Relaxed surfaces of La2Ti2O7 (Cmc21)

Miller indices refer to the conventional cell with roughly a = 4.0 Å, b = 26.0 Å, c = 5.6 Å. A slab's termination, or an adsorbate's site, needn't be the most stable one. Unless it was free, the lattice is the bulk crystal's, which may come from another functional.

A (010) slab with OH added as an adsorbate (1 H, 8 La, 29 O and 8 Ti atoms, net moment 1 μB), relaxed in r2SCAN with the first 22 atoms held:
46
Lattice="3.9084 5.581 0 -3.9084 5.581 0 0 0 26.8731" pbc="T T F"
O 0 4.56 6.646
O 0 10.141 6.646
O 0 1.855 7.025
O 0 7.436 7.025
La -1.954 3.312 7.385
La 1.954 3.312 7.385
Ti 0 0.308 7.883
Ti 0 5.889 7.883
O -1.954 5.65 8.233
O 1.954 5.65 8.233
O 0 3.883 9.25
O 0 9.464 9.25
O 0 1.064 9.798
O 0 6.645 9.798
Ti 0 2.785 10.688
Ti 0 8.366 10.688
La -1.954 5.578 10.791
La 1.954 5.578 10.791
O -1.954 8.26 10.911
O 1.954 8.26 10.911
O 0 4.3 11.933
O 0 9.881 11.933
O -0.012 1.506 12.446
O 0.014 7.085 12.437
O -1.955 5.41 13.346
La -1.955 2.806 13.527
O 1.954 5.542 13.589
La -1.949 8.321 13.649
Ti -3.885 5.577 13.696
Ti -0.019 5.584 13.681
O -0.017 3.857 14.584
O 0.021 9.435 14.576
O 0.273 1.106 15.114
O -0.282 6.691 15.09
O 1.968 8.244 16.055
O 1.949 3.026 16.238
Ti -0.025 3.093 16.444
Ti 0.045 8.65 16.476
La -1.939 6.138 17.017
La 1.965 5.97 17.103
O -0.11 4.599 17.346
O 0.13 10.186 17.34
O 0.014 1.761 17.746
O 0.025 7.327 17.713
O 2.634 6.611 19.372
H 2.449 7.535 19.592

A (010) slab with OH added as an adsorbate (1 H, 8 La, 29 O and 8 Ti atoms, net moment 1 μB), relaxed in r2SCAN with the first 22 atoms held:
46
Lattice="3.9084 5.581 0 -3.9084 5.581 0 0 0 26.8731" pbc="T T F"
O 0 4.56 6.646
O 0 10.141 6.646
O 0 1.855 7.025
O 0 7.436 7.025
La -1.954 3.312 7.385
La 1.954 3.312 7.385
Ti 0 0.308 7.883
Ti 0 5.889 7.883
O -1.954 5.65 8.233
O 1.954 5.65 8.233
O 0 3.883 9.25
O 0 9.464 9.25
O 0 1.064 9.798
O 0 6.645 9.798
Ti 0 2.785 10.688
Ti 0 8.366 10.688
La -1.954 5.578 10.791
La 1.954 5.578 10.791
O -1.954 8.26 10.911
O 1.954 8.26 10.911
O 0 4.3 11.933
O 0 9.881 11.933
O -0.015 1.5 12.441
O 0.012 7.081 12.446
O -1.952 5.408 13.345
La -1.953 2.806 13.518
O 1.95 5.544 13.601
Ti -3.89 5.575 13.69
Ti -0.027 5.579 13.696
La -1.966 8.32 13.652
O -0.026 3.857 14.581
O 0.017 9.43 14.573
O 0.296 1.102 15.097
O -0.287 6.705 15.115
O 1.945 8.202 16.032
O 1.95 3.016 16.253
Ti 0.053 8.571 16.431
Ti -0.045 3.048 16.477
La -1.961 6.14 17.028
La 1.954 5.911 17.137
O -0.137 4.592 17.338
O 0.147 10.155 17.302
O -0.046 1.724 17.717
O 0.023 7.334 17.754
O 2.812 4.654 19.131
H -0.947 9.276 19.137

A (010) slab (8 La, 28 O and 8 Ti atoms), relaxed in HSE06+D4 with the first 22 atoms held:
44
Lattice="3.9084 5.581 0 -3.9084 5.581 0 0 0 26.8731" pbc="T T F"
O 0 4.56 6.646
O 0 10.141 6.646
O 0 1.855 7.025
O 0 7.436 7.025
La -1.954 3.312 7.385
La 1.954 3.312 7.385
Ti 0 0.308 7.883
Ti 0 5.889 7.883
O -1.954 5.65 8.233
O 1.954 5.65 8.233
O 0 3.883 9.25
O 0 9.464 9.25
O 0 1.064 9.798
O 0 6.645 9.798
Ti 0 2.785 10.688
Ti 0 8.366 10.688
La -1.954 5.578 10.791
La 1.954 5.578 10.791
O -1.954 8.26 10.911
O 1.954 8.26 10.911
O 0 4.3 11.933
O 0 9.881 11.933
O 0 1.515 12.416
O 0 7.096 12.416
O -1.954 5.473 13.421
O 1.954 5.473 13.421
La -1.954 2.827 13.543
La 1.954 2.827 13.543
Ti 0 0.012 13.646
Ti 0 5.593 13.646
O 0 3.866 14.527
O 0 9.447 14.527
O 0 1.091 15.069
O 0 6.672 15.069
O -1.954 2.874 16.068
O 1.954 2.874 16.068
Ti 0 3.14 16.423
Ti 0 8.721 16.423
La -1.954 6.153 16.921
La 1.954 6.153 16.921
O 0 4.678 17.263
O 0 10.259 17.263
O 0 1.807 17.642
O 0 7.388 17.642

A (010) slab with OH added as an adsorbate (1 H, 8 La, 29 O and 8 Ti atoms, net moment 1 μB), relaxed in HSE06+D4 with the first 22 atoms held:
46
Lattice="3.9084 5.581 0 -3.9084 5.581 0 0 0 26.8731" pbc="T T F"
O 0 4.56 6.646
O 0 10.141 6.646
O 0 1.855 7.025
O 0 7.436 7.025
La -1.954 3.312 7.385
La 1.954 3.312 7.385
Ti 0 0.308 7.883
Ti 0 5.889 7.883
O -1.954 5.65 8.233
O 1.954 5.65 8.233
O 0 3.883 9.25
O 0 9.464 9.25
O 0 1.064 9.798
O 0 6.645 9.798
Ti 0 2.785 10.688
Ti 0 8.366 10.688
La -1.954 5.578 10.791
La 1.954 5.578 10.791
O -1.954 8.26 10.911
O 1.954 8.26 10.911
O 0 4.3 11.933
O 0 9.881 11.933
O -0.012 1.509 12.423
O 0.015 7.088 12.414
O -1.955 5.406 13.306
La -1.952 2.832 13.49
Ti -0.015 5.59 13.639
O 1.954 5.552 13.554
La -1.946 8.325 13.616
Ti -3.886 5.584 13.654
O -0.013 3.864 14.537
O 0.018 9.442 14.531
O -0.299 6.686 15.029
O 0.29 1.102 15.053
O 1.97 8.269 15.992
O 1.949 3.031 16.168
Ti -0.017 3.135 16.382
Ti 0.041 8.694 16.41
La -1.938 6.18 16.936
La 1.964 6.039 17.033
O -0.101 4.632 17.264
O 0.124 10.219 17.258
O 0.027 7.362 17.625
O 0.01 1.794 17.659
O 2.678 6.68 19.298
H -1.367 2.03 19.515

A (010) slab with OH added as an adsorbate (1 H, 8 La, 29 O and 8 Ti atoms, net moment 1 μB), relaxed in HSE06+D4 with the first 22 atoms held:
46
Lattice="3.9084 5.581 0 -3.9084 5.581 0 0 0 26.8731" pbc="T T F"
O 0 4.56 6.646
O 0 10.141 6.646
O 0 1.855 7.025
O 0 7.436 7.025
La -1.954 3.312 7.385
La 1.954 3.312 7.385
Ti 0 0.308 7.883
Ti 0 5.889 7.883
O -1.954 5.65 8.233
O 1.954 5.65 8.233
O 0 3.883 9.25
O 0 9.464 9.25
O 0 1.064 9.798
O 0 6.645 9.798
Ti 0 2.785 10.688
Ti 0 8.366 10.688
La -1.954 5.578 10.791
La 1.954 5.578 10.791
O -1.954 8.26 10.911
O 1.954 8.26 10.911
O 0 4.3 11.933
O 0 9.881 11.933
O -0.016 1.506 12.415
O 0.013 7.086 12.419
O -1.951 5.407 13.309
La -1.953 2.829 13.485
Ti -3.894 5.578 13.648
O 1.95 5.552 13.556
La -1.966 8.322 13.614
Ti -0.023 5.584 13.654
O -0.02 3.864 14.534
O 0.01 9.437 14.523
O 0.298 1.097 15.035
O -0.289 6.701 15.052
O 1.944 8.247 15.977
O 1.952 3.013 16.174
Ti -0.037 3.099 16.411
Ti 0.042 8.63 16.369
La -1.96 6.182 16.943
La 1.955 6 17.064
O 0.126 10.198 17.225
O -0.12 4.633 17.254
O -0.041 1.768 17.632
O 0.017 7.38 17.668
H -0.976 9.325 19.039
O 2.818 4.706 19.062
